Relaxed point defects in TiS2Se3In3 (P-3)

Each is one defect in a periodic cell, named by the atoms that it adds and removes. Nearby atoms may have rearranged, and its site needn't be the most stable one. Unless it was free, the lattice is the bulk crystal's, which may come from another functional.

One In vacancy (In35S24Se36Ti12, charge +1), relaxed in r2SCAN+rVV10:
107
Lattice="10.3479 5.9743 0 0 11.9487 0 0 0 23.2992" pbc="T T T"
Ti 0.002 0.003 0.03
Ti 1.726 2.995 0.022
Ti 3.449 5.988 0.015
Ti 6.887 5.978 -0.002
Ti 1.725 8.974 0.029
Ti 5.182 8.981 0.027
Ti 8.618 8.965 0.001
Ti 3.451 11.957 0.032
Ti 10.343 11.956 0
Ti 6.905 11.965 0.053
Ti 8.624 14.942 0.052
S 3.446 2.012 1.421
S 1.715 4.996 1.403
S 5.166 4.984 1.403
S 8.609 5.001 1.411
S 3.452 7.972 1.408
S 6.901 7.977 1.415
S 10.346 7.982 1.414
S 1.719 10.963 1.441
S 5.166 10.957 1.44
S 8.625 10.955 1.41
S 10.345 13.946 1.432
S 6.89 13.955 1.406
Se 5.813 14.04 4.561
Se 2.297 4.033 4.725
Se 5.818 6.247 4.666
Se 9.261 11.966 4.713
Se 9.423 16.102 4.686
Se 2.377 8.092 4.754
Se 9.257 8.063 4.895
In 4.736 4.057 5.744
Se 5.519 10.488 5.806
Se 2.882 12.01 5.81
In 8.054 14.071 5.764
In 8.071 5.988 5.999
In 1.212 6.077 5.997
In 1.241 2.094 6.102
In 8.102 10.089 6.103
In 4.593 8.005 6.185
In 1.211 9.955 6.201
In 4.458 11.693 8.132
In 4.595 3.971 8.524
In 8.058 13.911 8.541
In 1.133 5.935 8.787
In 8.002 5.864 8.791
In 1.147 1.88 8.919
In 4.521 7.776 8.939
In 7.972 9.9 8.919
In 1.05 9.784 8.954
Se 5.601 13.673 9.48
Se 5.585 9.966 9.932
Se 2.401 11.807 9.943
Se 2.356 3.927 9.971
Se 9.143 11.959 9.997
Se 5.74 5.773 10.115
Se 9.155 7.879 10.081
Se 9.051 15.811 10.121
Se 2.239 7.828 10.239
Se 1.137 1.984 13.173
Se 4.589 3.963 13.173
Se 1.13 5.943 13.19
Se 8.048 5.973 13.174
Se 4.6 7.963 13.18
Se 8.045 9.944 13.171
Se 1.144 9.958 13.179
Se 4.596 11.943 13.155
Se 8.032 13.924 13.172
In 2.298 3.963 14.476
In 5.742 5.963 14.456
In 2.29 7.955 14.454
In 9.192 7.961 14.478
In 5.745 9.965 14.462
In 2.309 11.949 14.461
In 9.177 11.94 14.474
In 5.736 13.92 14.468
In 9.189 15.92 14.458
In 5.747 5.965 17.244
In 2.293 7.957 17.241
In 2.295 11.946 17.25
In 9.194 15.927 17.248
In 2.297 3.974 17.261
In 9.195 7.957 17.265
In 5.747 9.952 17.251
In 9.193 11.942 17.259
In 5.742 13.933 17.254
Se 1.146 1.985 18.545
Se 4.6 3.978 18.534
Se 1.146 5.964 18.535
Se 8.039 5.959 18.538
Se 4.589 7.955 18.522
Se 1.149 9.946 18.527
Se 8.046 9.949 18.543
Se 4.592 11.936 18.539
Se 8.042 13.938 18.535
S 0.007 3.991 21.912
S 3.442 3.988 21.918
S 6.91 3.99 21.914
S 1.733 6.995 21.927
S 5.182 6.976 21.923
S 8.638 6.984 21.925
S 3.453 9.971 21.929
S 6.891 9.969 21.93
S 1.736 12.938 21.939
S 5.18 12.946 21.937
S 8.627 12.946 21.935
S 10.346 15.935 21.941
Ti 5.168 2.996 23.293

One In vacancy (In35S24Se36Ti12, charge +3), relaxed in r2SCAN+rVV10:
107
Lattice="10.3479 5.9743 0 0 11.9487 0 0 0 23.2992" pbc="T T T"
Ti 4.974 3.345 0.014
Ti 3.196 6.208 0.029
Ti 4.926 9.151 0.008
Ti 1.538 9.328 0.001
Ti 8.417 9.321 0.026
Ti 6.719 12.248 0.019
Ti 3.203 12.343 0.014
Ti 10.181 12.308 0.038
Ti 8.386 15.204 0.027
Ti 1.448 3.258 0.074
S 3.208 2.285 1.449
S 4.934 5.261 1.422
S 8.4 5.306 1.42
S 6.666 8.225 1.379
S 3.229 8.3 1.414
S 10.104 8.289 1.431
S 1.456 11.248 1.38
S 8.379 11.243 1.438
S 10.123 14.243 1.423
S 6.689 14.285 1.4
S 1.503 5.309 1.466
S 4.949 11.297 1.506
In 4.937 11.446 4.137
Se 6.294 9.288 4.529
Se 2.385 11.535 4.548
Se 2.611 7.5 4.711
Se 9.534 11.674 4.742
Se 6.034 13.707 4.686
Se 9.313 15.554 4.714
Se 5.949 5.539 4.969
Se 9.607 7.529 4.956
Se 2.501 3.523 5.062
In 1.333 9.47 5.838
In 4.863 7.676 6.047
In 8.459 9.658 6.02
In 8.306 5.566 6.138
In 8.265 13.546 6.111
In 1.544 1.408 6.231
In 1.398 5.654 6.163
In 4.828 3.513 6.279
In 1.207 9.854 8.578
Se 2.191 12.426 8.64
In 8.145 9.977 8.75
In 8.169 5.772 8.895
In 1.354 5.952 8.915
In 4.8 7.994 8.892
Se 5.596 10.489 8.915
In 8.144 13.747 8.925
In 4.799 3.478 9.061
Se 5.809 5.819 10.041
Se 2.479 8.073 10.083
Se 9.427 15.773 10.128
Se 9.408 11.788 10.174
Se 2.557 4.09 10.347
Se 8.814 7.933 10.298
Se 5.946 13.45 10.279
In 1.032 2.021 10.43
Se 1.208 1.854 13.18
Se 4.704 3.882 13.191
Se 1.194 5.928 13.185
Se 8.092 5.87 13.191
Se 4.671 7.881 13.166
Se 1.202 9.876 13.173
Se 8.089 9.916 13.196
Se 4.642 11.85 13.176
Se 8.086 13.862 13.201
In 2.396 3.962 14.436
In 5.799 5.904 14.491
In 2.379 7.904 14.479
In 9.166 7.892 14.47
In 5.791 9.871 14.493
In 2.403 11.771 14.53
In 9.255 11.892 14.505
In 5.795 13.826 14.506
In 9.259 15.844 14.49
In 2.344 3.902 17.242
In 5.791 5.908 17.282
In 2.357 7.902 17.268
In 9.248 7.899 17.27
In 5.8 9.891 17.281
In 2.348 11.883 17.325
In 9.252 11.884 17.293
In 5.786 13.856 17.293
In 9.261 15.863 17.28
Se 1.188 1.939 18.55
Se 4.63 3.91 18.545
Se 1.218 5.889 18.542
Se 8.1 5.903 18.547
Se 4.647 7.903 18.558
Se 1.204 9.877 18.576
Se 8.102 9.881 18.56
Se 4.649 11.865 18.591
Se 8.092 13.882 18.553
S 1.512 1.333 21.949
S 3.222 4.298 21.936
S 6.673 4.255 21.898
S 1.499 7.254 21.928
S 4.951 7.262 21.932
S 8.397 7.266 21.899
S 10.13 10.246 21.939
S 3.258 10.262 21.943
S 8.425 13.247 21.946
S 10.129 16.244 21.898
S 6.666 10.299 21.956
S 4.946 13.214 21.959
Ti 10.078 6.225 23.287
Ti 6.718 6.291 23.283

One In vacancy (In35S24Se36Ti12, charge -1), relaxed in r2SCAN+rVV10:
107
Lattice="10.3479 5.9743 0 0 11.9487 0 0 0 23.2992" pbc="T T T"
Ti 1.72 3.008 0.049
Ti 5.159 3.01 0.038
Ti 6.876 5.991 0.031
Ti 8.61 8.976 0.024
Ti 10.334 11.971 0.038
Ti 3.44 6.001 0.056
Ti 10.344 5.986 0.077
Ti 1.723 8.99 0.068
Ti 5.185 9.004 0.079
Ti 3.447 11.977 0.059
Ti 6.906 11.989 0.107
Ti 8.619 14.956 0.105
S 0.001 2.021 1.43
S 1.714 5.005 1.428
S 5.161 4.998 1.436
S 8.609 5.018 1.449
S 3.45 7.985 1.443
S 6.904 7.992 1.449
S 8.624 10.962 1.438
S 3.439 2.025 1.454
S 1.719 10.975 1.476
S 5.16 10.975 1.479
S 6.881 13.971 1.459
S 10.345 13.955 1.47
Se 5.823 14.008 4.516
Se 5.809 6.179 4.64
Se 2.265 3.985 4.666
Se 2.36 8.049 4.709
Se 9.22 8 4.701
Se 9.274 11.915 4.666
Se 9.381 16.064 4.661
Se 5.602 10.41 5.627
Se 2.78 12.033 5.637
In 4.685 4.01 5.715
In 8.072 14.005 5.736
In 1.213 6.02 5.973
In 8.08 6.001 5.97
In 1.117 2.082 6.11
In 4.604 8.003 6.102
In 1.212 9.957 6.126
In 8.163 9.979 6.105
In 4.44 11.653 7.898
In 4.54 3.94 8.492
In 8.072 13.848 8.508
In 1.133 5.899 8.769
In 8.031 5.908 8.764
In 1.052 1.939 8.861
In 4.529 7.77 8.852
In 1.052 9.781 8.875
In 8.075 9.843 8.858
Se 5.582 13.619 9.345
Se 5.604 9.977 9.779
Se 2.407 11.826 9.792
Se 2.353 3.918 10.011
Se 5.735 5.756 10.041
Se 9.156 11.947 10.021
Se 9.047 15.796 10.051
Se 2.254 7.836 10.177
Se 9.135 7.843 10.208
Se 1.155 1.994 13.194
Se 4.607 3.971 13.199
Se 1.141 5.962 13.213
Se 8.043 5.959 13.216
Se 4.61 7.971 13.189
Se 1.147 9.968 13.195
Se 8.048 9.963 13.198
Se 4.605 11.955 13.172
Se 8.036 13.939 13.208
In 2.31 3.98 14.488
In 5.741 5.974 14.485
In 2.303 7.969 14.467
In 9.198 7.965 14.479
In 5.746 9.973 14.477
In 2.315 11.955 14.475
In 9.189 11.954 14.497
In 5.742 13.931 14.5
In 9.2 15.924 14.499
In 2.309 3.989 17.27
In 5.75 5.982 17.268
In 2.304 7.974 17.256
In 9.205 7.974 17.269
In 5.756 9.967 17.264
In 2.306 11.957 17.263
In 9.202 11.958 17.281
In 5.754 13.949 17.284
In 9.206 15.934 17.284
Se 1.154 1.998 18.564
Se 4.606 3.993 18.571
Se 1.159 5.979 18.561
Se 8.05 5.978 18.563
Se 4.598 7.977 18.556
Se 1.166 9.962 18.564
Se 8.056 9.961 18.567
Se 4.601 11.948 18.568
Se 8.051 13.948 18.582
S 0.006 4.005 21.935
S 3.445 4.001 21.946
S 6.91 4.001 21.958
S 1.733 7.009 21.961
S 5.182 6.992 21.961
S 8.636 6.991 21.956
S 3.453 9.981 21.967
S 6.887 9.987 21.962
S 1.734 12.944 21.966
S 5.181 12.959 21.976
S 8.629 12.96 21.972
S 10.342 15.94 21.977

One In vacancy (In35S24Se36Ti12, charge +2, atomic moments summing to 0.6 μB), relaxed in r2SCAN+rVV10:
107
Lattice="10.3479 5.9743 0 0 11.9487 0 0 0 23.2992" pbc="T T T"
Ti 4.975 3.347 0.014
Ti 3.194 6.208 0.02
Ti 4.926 9.157 0.01
Ti 1.539 9.328 0.001
Ti 8.418 9.322 0.026
Ti 6.713 12.244 0.028
Ti 3.209 12.341 0.017
Ti 10.18 12.31 0.034
Ti 8.383 15.202 0.023
Ti 1.448 3.256 0.067
S 3.207 2.288 1.447
S 4.929 5.263 1.413
S 8.398 5.307 1.419
S 6.665 8.227 1.38
S 3.227 8.3 1.406
S 10.104 8.29 1.427
S 1.454 11.247 1.378
S 8.381 11.243 1.438
S 10.122 14.243 1.42
S 6.687 14.288 1.401
S 1.502 5.31 1.458
S 4.95 11.298 1.508
In 4.95 11.426 4.175
Se 6.281 9.267 4.543
Se 2.392 11.53 4.528
Se 2.584 7.469 4.638
Se 9.502 11.668 4.739
Se 6.027 13.699 4.687
Se 9.317 15.559 4.708
Se 5.962 5.519 4.861
Se 9.601 7.539 4.958
Se 2.489 3.531 5.056
In 1.351 9.447 5.804
In 4.828 7.596 6.03
In 8.275 5.573 6.115
In 1.374 5.669 6.148
In 8.438 9.659 6.053
In 8.266 13.557 6.115
In 1.545 1.403 6.214
In 4.832 3.554 6.249
In 1.235 9.836 8.545
Se 2.23 12.418 8.608
In 4.782 7.955 8.824
In 8.106 9.978 8.781
In 8.152 5.78 8.875
In 1.313 5.979 8.906
In 8.118 13.772 8.928
In 4.809 3.581 9.03
Se 5.575 10.421 9.021
Se 5.821 5.854 10.074
Se 2.474 8.066 10.079
Se 9.453 15.797 10.089
Se 9.375 11.809 10.181
Se 2.543 4.118 10.328
Se 8.848 7.921 10.298
Se 5.939 13.61 10.299
In 1.059 2.024 10.378
Se 1.219 1.851 13.169
Se 4.704 3.884 13.206
Se 1.194 5.92 13.207
Se 8.103 5.859 13.202
Se 4.675 7.879 13.184
Se 1.211 9.872 13.196
Se 8.091 9.914 13.207
Se 4.656 11.848 13.178
Se 8.118 13.862 13.219
In 2.398 3.949 14.445
In 5.81 5.9 14.504
In 2.384 7.894 14.495
In 9.179 7.886 14.466
In 5.794 9.87 14.505
In 2.415 11.778 14.531
In 9.255 11.886 14.53
In 5.817 13.827 14.504
In 9.27 15.844 14.523
In 2.345 3.894 17.249
In 5.799 5.899 17.291
In 2.358 7.892 17.284
In 9.249 7.892 17.27
In 5.8 9.885 17.292
In 2.354 11.877 17.328
In 9.249 11.877 17.313
In 5.797 13.851 17.289
In 9.267 15.86 17.307
Se 1.188 1.93 18.558
Se 4.634 3.898 18.553
Se 1.221 5.879 18.56
Se 8.104 5.904 18.57
Se 4.65 7.893 18.573
Se 1.218 9.873 18.597
Se 8.102 9.867 18.577
Se 4.654 11.864 18.601
Se 8.092 13.877 18.581
S 1.514 1.33 21.948
S 3.221 4.296 21.928
S 6.671 4.256 21.895
S 1.496 7.256 21.921
S 4.952 7.267 21.928
S 8.396 7.268 21.897
S 10.127 10.246 21.934
S 3.257 10.263 21.939
S 8.422 13.246 21.947
S 10.126 16.246 21.896
S 6.666 10.302 21.954
S 4.946 13.213 21.958
Ti 10.076 6.223 23.286
Ti 6.718 6.297 23.282

One Se vacancy (In36S24Se35Ti12, charge +2), relaxed in r2SCAN+rVV10:
107
Lattice="10.3479 5.9743 0 0 11.9487 0 0 0 23.2992" pbc="T T T"
Ti 1.724 2.991 0.005
Ti 5.175 2.995 0.006
Ti 0 5.978 0.009
Ti 3.449 5.978 0.001
Ti 6.9 5.979 0.008
Ti 1.724 8.964 -0.002
Ti 5.173 8.964 0.002
Ti 8.624 8.968 0.011
Ti 6.897 11.951 0.005
Ti 8.621 14.936 0
S 0.005 1.998 1.404
S 3.443 1.995 1.416
S 1.715 4.994 1.402
S 5.163 4.975 1.403
S 8.614 4.994 1.401
S 3.452 7.975 1.399
S 6.891 7.97 1.416
S 1.713 10.947 1.395
S 5.161 10.968 1.403
S 8.613 10.951 1.407
S 10.342 13.947 1.413
S 6.904 13.95 1.401
Se 2.307 11.951 4.633
Se 2.315 4.019 4.703
Se 5.755 5.974 4.727
Se 2.327 7.919 4.708
Se 9.14 7.977 4.704
Se 5.792 9.909 4.709
Se 5.773 13.965 4.702
Se 9.16 15.925 4.701
Se 9.208 11.953 4.757
In 1.138 1.994 5.828
In 1.151 9.942 5.827
In 4.614 11.936 5.837
In 4.605 3.985 6.008
In 1.148 5.973 6.048
In 8.039 5.97 6.02
In 4.613 7.947 6.028
In 8.054 13.932 6.037
In 8.06 9.969 6.056
In 0.964 2.273 8.619
In 0.995 9.661 8.621
In 4.946 11.916 8.625
In 4.602 3.975 8.789
In 8.038 5.961 8.801
In 4.612 7.938 8.808
In 8.052 13.927 8.842
In 1.149 5.96 8.856
In 8.053 9.953 8.862
Se 2.303 3.915 10.118
Se 5.749 5.95 10.107
Se 9.232 7.927 10.133
Se 2.304 7.997 10.121
Se 5.715 9.957 10.14
Se 5.707 13.902 10.111
Se 9.243 15.941 10.114
Se 9.2 11.945 10.15
Se 1.161 1.98 13.211
Se 4.604 3.983 13.21
Se 1.156 5.975 13.218
Se 8.05 5.975 13.212
Se 4.602 7.974 13.212
Se 1.164 9.976 13.213
Se 8.051 9.955 13.221
Se 4.582 11.951 13.208
Se 8.047 13.953 13.223
In 2.306 3.98 14.512
In 5.75 5.979 14.508
In 2.302 7.976 14.511
In 9.206 7.963 14.514
In 5.747 9.969 14.514
In 2.303 11.954 14.539
In 9.2 11.957 14.51
In 5.743 13.938 14.516
In 9.211 15.942 14.516
In 2.302 3.984 17.298
In 5.751 5.98 17.294
In 2.302 7.969 17.297
In 9.2 7.969 17.303
In 5.752 9.958 17.3
In 2.302 11.955 17.318
In 9.201 11.954 17.297
In 5.75 13.944 17.303
In 9.204 15.935 17.304
Se 1.146 2 18.589
Se 4.604 3.988 18.578
Se 1.151 5.972 18.575
Se 8.047 5.972 18.58
Se 4.598 7.968 18.578
Se 1.156 9.955 18.586
Se 8.054 9.962 18.578
Se 4.606 11.945 18.587
Se 8.049 13.943 18.579
S 0.002 3.985 21.912
S 3.447 3.983 21.92
S 6.901 3.986 21.908
S 1.729 6.975 21.917
S 5.182 6.969 21.92
S 8.627 6.98 21.92
S 3.455 9.96 21.905
S 6.898 9.96 21.922
S 1.732 12.945 21.919
S 8.63 12.942 21.92
S 5.181 12.953 21.92
S 10.345 15.934 21.916
Ti 10.345 5.977 23.296
Ti 3.451 11.954 23.297

One interstitial In atom (In37S24Se36Ti12, charge +1), relaxed in r2SCAN+rVV10:
109
Lattice="10.3479 5.9743 0 0 11.9487 0 0 0 23.2992" pbc="T T T"
Ti 1.724 2.989 0
Ti 5.175 2.987 0.001
Ti 0.002 5.974 0.008
Ti 6.9 5.975 0
Ti 1.726 8.963 0.004
Ti 8.625 8.963 0.009
Ti 3.451 11.948 0.001
S 0.005 1.995 1.389
S 3.448 1.994 1.401
S 1.717 4.99 1.389
S 5.168 4.973 1.382
S 8.613 4.989 1.382
S 3.457 7.972 1.385
S 6.892 7.967 1.4
S 1.717 10.946 1.384
S 8.614 10.949 1.389
S 5.162 10.965 1.385
S 6.905 13.947 1.382
S 10.342 13.945 1.401
Se 2.269 3.979 4.64
Se 5.746 5.987 4.603
Se 2.276 7.939 4.602
Se 9.203 7.988 4.635
Se 5.794 9.944 4.594
Se 9.22 11.927 4.636
Se 2.281 11.987 4.592
Se 5.736 13.922 4.61
Se 9.214 15.919 4.607
In 4.589 3.978 5.85
In 8.056 5.976 5.847
In 4.585 7.981 5.856
In 1.176 9.961 5.858
In 4.583 11.91 5.852
In 8.051 13.921 5.852
In 1.141 1.988 5.95
In 1.149 5.973 5.954
In 8.055 9.956 5.95
In 4.537 3.989 8.616
In 8.076 6.02 8.609
In 4.551 8.056 8.63
In 1.253 9.964 8.633
In 4.552 11.863 8.629
In 8.08 13.888 8.617
In 1.151 1.986 8.739
In 1.153 5.971 8.744
In 8.043 9.954 8.74
Se 5.727 6.021 9.862
Se 5.73 13.913 9.875
Se 9.247 15.935 9.865
Se 2.317 3.978 10.031
Se 9.189 7.947 10.021
Se 2.307 7.978 10.013
Se 5.731 9.96 10.014
Se 2.313 11.936 10.013
Se 9.189 11.962 10.027
In 6.901 15.929 11.643
Se 1.136 2.004 13.283
Se 1.141 5.959 13.281
Se 4.606 7.955 13.269
Se 1.136 9.959 13.269
Se 8.066 9.95 13.281
Se 4.603 11.96 13.268
Se 4.554 3.974 13.426
Se 8.061 5.992 13.42
Se 8.068 13.896 13.435
In 2.295 7.963 14.557
In 5.755 9.961 14.558
In 2.297 11.954 14.559
In 2.202 3.977 14.66
In 5.711 6.025 14.677
In 9.241 8.04 14.661
In 9.244 11.859 14.66
In 5.716 13.885 14.682
In 9.263 15.925 14.681
In 2.297 7.964 17.347
In 5.75 9.956 17.348
In 2.301 11.95 17.347
In 2.282 3.98 17.433
In 5.741 5.993 17.44
In 9.21 7.991 17.439
In 9.205 11.934 17.434
In 5.739 13.933 17.447
In 9.217 15.935 17.444
Se 1.163 1.967 18.696
Se 4.595 3.99 18.688
Se 1.159 5.988 18.69
Se 8.05 5.978 18.682
Se 4.577 7.995 18.66
Se 1.188 9.955 18.661
Se 8.022 9.96 18.697
Se 4.584 11.917 18.66
Se 8.049 13.939 18.687
S 0.005 3.984 21.899
S 3.442 3.981 21.912
S 1.733 6.979 21.913
S 5.184 6.962 21.906
S 8.634 6.983 21.911
S 3.454 9.958 21.894
S 6.896 9.956 21.915
S 1.734 12.938 21.914
S 8.635 12.934 21.912
S 5.183 12.953 21.906
S 6.904 15.933 21.891
S 10.345 15.93 21.908
Ti 0 0.003 23.291
Ti 3.448 5.976 23.291
Ti 5.173 8.963 23.29
Ti 6.898 11.95 23.293
Ti 8.623 14.938 23.289

One interstitial In atom (In37S24Se36Ti12, charge +3), relaxed in r2SCAN+rVV10:
109
Lattice="10.3479 5.9743 0 0 11.9487 0 0 0 23.2992" pbc="T T T"
S 5.199 4.926 1.214
S 8.577 4.974 1.216
S 6.898 7.916 1.241
S 3.48 13.945 1.24
S 10.319 13.943 1.247
S 6.929 13.985 1.219
S 0.029 1.992 1.286
S 1.72 4.995 1.28
S 3.46 7.961 1.282
S 1.724 10.939 1.286
S 8.615 10.917 1.288
S 5.171 10.952 1.283
In 6.886 3.998 3.051
Se 2.316 3.977 4.736
Se 2.266 7.936 4.663
Se 9.173 7.928 4.735
Se 5.747 9.948 4.693
Se 2.277 11.95 4.697
Se 9.162 11.965 4.735
Se 5.755 14.026 4.845
Se 5.806 5.899 4.884
Se 9.09 15.913 4.875
In 1.136 1.989 6.033
In 1.125 5.961 6.03
In 4.526 8.023 6.004
In 1.214 9.929 6.01
In 8.041 9.941 6.034
In 4.549 11.885 6.013
In 4.488 3.981 6.22
In 8.105 6.046 6.237
In 8.054 13.84 6.206
In 1.119 1.995 8.828
In 1.126 5.953 8.825
In 4.585 7.946 8.818
In 1.12 9.936 8.823
In 8.053 9.936 8.828
In 4.598 11.96 8.825
In 4.56 3.971 8.99
In 8.048 5.972 9.002
In 8.033 13.902 8.975
Se 2.286 7.953 10.086
Se 5.731 9.949 10.07
Se 2.287 11.933 10.064
Se 2.235 3.974 10.164
Se 5.711 6.001 10.177
Se 9.204 7.988 10.176
Se 9.203 11.897 10.159
Se 5.716 13.904 10.192
Se 9.22 15.903 10.179
Se 1.167 2.003 13.239
Se 4.615 4.001 13.249
Se 1.161 5.998 13.234
Se 8.055 5.987 13.247
Se 4.606 7.995 13.241
Se 1.169 9.977 13.241
Se 8.051 9.976 13.237
Se 4.604 11.961 13.244
Se 8.054 13.965 13.242
In 2.306 4.005 14.508
In 5.754 6.005 14.514
In 2.309 7.984 14.522
In 9.211 7.988 14.508
In 5.759 9.977 14.523
In 2.31 11.967 14.525
In 9.208 11.969 14.506
In 5.757 13.952 14.518
In 9.218 15.95 14.516
In 2.304 3.999 17.282
In 5.753 5.997 17.289
In 2.306 7.981 17.297
In 9.211 7.987 17.287
In 5.766 9.97 17.299
In 2.305 11.964 17.301
In 9.209 11.96 17.278
In 5.759 13.954 17.294
In 9.216 15.942 17.291
Se 1.158 2.01 18.574
Se 4.605 4 18.558
Se 1.154 5.982 18.568
Se 8.059 5.987 18.555
Se 4.606 7.983 18.577
Se 1.162 9.972 18.583
Se 8.066 9.973 18.573
Se 4.607 11.96 18.574
Se 8.06 13.949 18.561
S 6.911 15.915 21.677
S 0.009 3.964 21.779
S 3.437 4.01 21.756
S 1.719 6.962 21.786
S 5.147 6.97 21.76
S 8.68 6.963 21.757
S 3.457 9.939 21.779
S 6.916 9.941 21.787
S 0.039 9.981 21.769
S 1.743 12.941 21.785
S 5.201 12.89 21.768
S 8.624 12.896 21.762
Ti 5.141 2.989 23.023
Ti 6.933 6.023 23.024
Ti 8.633 14.886 23.025
Ti 1.702 2.96 23.18
Ti 0.024 5.98 23.188
Ti 3.379 5.992 23.16
Ti 5.139 8.917 23.187
Ti 1.714 9.006 23.192
Ti 8.625 8.985 23.183
Ti 6.898 11.854 23.181
Ti 0.057 11.974 23.177
Ti 3.492 11.954 23.184

One interstitial In atom (In37S24Se36Ti12, charge +2, atomic moments summing to 0.7 μB), relaxed in r2SCAN+rVV10:
109
Lattice="10.3479 5.9743 0 0 11.9487 0 0 0 23.2992" pbc="T T T"
Ti 1.724 2.989 -0.002
Ti 5.174 2.987 -0.001
Ti 0.002 5.974 0.004
Ti 6.9 5.976 -0.001
Ti 1.726 8.962 0.004
Ti 8.625 8.964 0.005
Ti 3.451 11.949 0.002
S 0.006 1.995 1.386
S 3.446 1.995 1.402
S 1.717 4.991 1.387
S 5.167 4.973 1.383
S 8.613 4.989 1.382
S 3.456 7.971 1.387
S 6.893 7.968 1.401
S 1.716 10.949 1.388
S 8.614 10.948 1.388
S 5.165 10.964 1.387
S 6.905 13.946 1.382
S 10.342 13.944 1.401
Se 2.261 3.978 4.629
Se 5.737 6 4.596
Se 2.286 7.951 4.641
Se 9.207 7.997 4.624
Se 5.77 9.952 4.643
Se 9.227 11.919 4.629
Se 2.293 11.967 4.644
Se 5.732 13.921 4.592
Se 9.227 15.92 4.594
In 4.583 3.981 5.816
In 8.056 5.978 5.81
In 8.052 13.921 5.816
In 1.14 1.994 5.948
In 4.592 7.969 5.893
In 1.156 9.955 5.894
In 8.057 9.956 5.949
In 4.598 11.942 5.888
In 1.151 5.968 5.955
In 4.517 3.981 8.58
In 8.089 6.041 8.573
In 8.086 13.866 8.578
In 1.145 1.988 8.735
In 1.148 5.965 8.744
In 4.548 8.039 8.684
In 1.239 9.949 8.685
In 8.048 9.953 8.736
In 4.562 11.872 8.68
Se 5.765 5.952 9.88
Se 5.765 13.969 9.895
Se 9.169 15.932 9.883
Se 2.324 3.975 10.031
Se 9.184 7.943 10.028
Se 2.298 7.962 10.05
Se 5.743 9.954 10.038
Se 2.306 11.941 10.033
Se 9.183 11.967 10.03
In 6.899 15.927 11.644
Se 1.149 5.971 13.246
Se 1.142 1.998 13.262
Se 4.611 7.951 13.265
Se 1.131 9.961 13.265
Se 8.057 9.954 13.259
Se 4.607 11.964 13.262
Se 4.63 3.976 13.409
Se 8.028 5.937 13.397
Se 8.029 13.963 13.417
In 2.215 3.987 14.611
In 2.299 7.967 14.555
In 9.234 8.03 14.616
In 5.751 9.962 14.56
In 9.246 11.874 14.61
In 2.302 11.952 14.561
In 5.706 6.048 14.711
In 5.702 13.863 14.72
In 9.284 15.933 14.715
In 2.301 7.969 17.343
In 5.742 9.957 17.347
In 2.305 11.942 17.348
In 2.299 3.984 17.401
In 9.196 7.966 17.41
In 9.2 11.948 17.401
In 5.739 5.996 17.472
In 5.739 13.928 17.481
In 9.22 15.934 17.476
Se 1.156 1.981 18.65
Se 4.584 3.989 18.696
Se 1.154 5.98 18.653
Se 8.051 5.981 18.699
Se 4.572 8.002 18.668
Se 1.196 9.953 18.67
Se 8.037 9.959 18.651
Se 4.581 11.91 18.672
Se 8.057 13.927 18.695
S 0.005 3.984 21.896
S 3.444 3.981 21.912
S 6.904 3.985 21.891
S 1.733 6.98 21.909
S 5.184 6.963 21.907
S 8.633 6.982 21.911
S 3.454 9.959 21.897
S 6.896 9.955 21.909
S 1.735 12.937 21.909
S 8.635 12.934 21.912
S 5.182 12.953 21.908
S 10.346 15.93 21.908
Ti 0.001 0.003 23.292
Ti 3.448 5.977 23.293
Ti 5.174 8.964 23.293
Ti 6.898 11.95 23.294
Ti 8.625 14.938 23.29
